Relaxed crystal structures

Cu4Ga3AlSe8 (P-4), relaxed in r2SCAN:
{"group": "P-4", "cell": {"a": 5.605, "c": 11.084}, "sites": [["Cu", "1a", 0, 0, 0], ["Cu", "1d", 0.5, 0.5, 0.5], ["Cu", "2g", 0, 0.5, 0.2492], ["Ga", "1b", 0, 0, 0.5], ["Al", "1c", 0.5, 0.5, 0], ["Ga", "2g", 0, 0.5, 0.7499], ["Se", "4h", 0.2496, 0.2513, 0.1238], ["Se", "4h", 0.7462, 0.7504, 0.6253]]}

CuZn2GaSe4 (P-42m), relaxed in r2SCAN:
{"group": "P-42m", "cell": {"a": 5.637, "c": 5.601}, "sites": [["Cu", "1a", 0, 0, 0], ["Ga", "1d", 0.5, 0.5, 0], ["Zn", "2f", 0.5, 0, 0.5], ["Se", "4n", 0.2472, 0.2472, 0.2446]]}

Cu2GaAlSe4 (Pc), relaxed in r2SCAN:
{"group": "Pn", "cell": {"a": 7.891, "b": 6.785, "c": 6.497, "beta": 90.02}, "sites": [["Cu", "2a", 0.25, 0.3383, 0], ["Ga", "2a", 0.7487, 0.3289, -0.0053], ["Cu", "2a", 0.0003, 0.8401, -0.0007], ["Al", "2a", 0.5001, 0.8285, -0.0058], ["Se", "2a", 0.2514, 0.3332, 0.3705], ["Se", "2a", 0.7482, 0.3284, 0.3698], ["Se", "2a", -0.0035, 0.8372, 0.3699], ["Se", "2a", 0.5023, 0.8283, 0.3658]]}
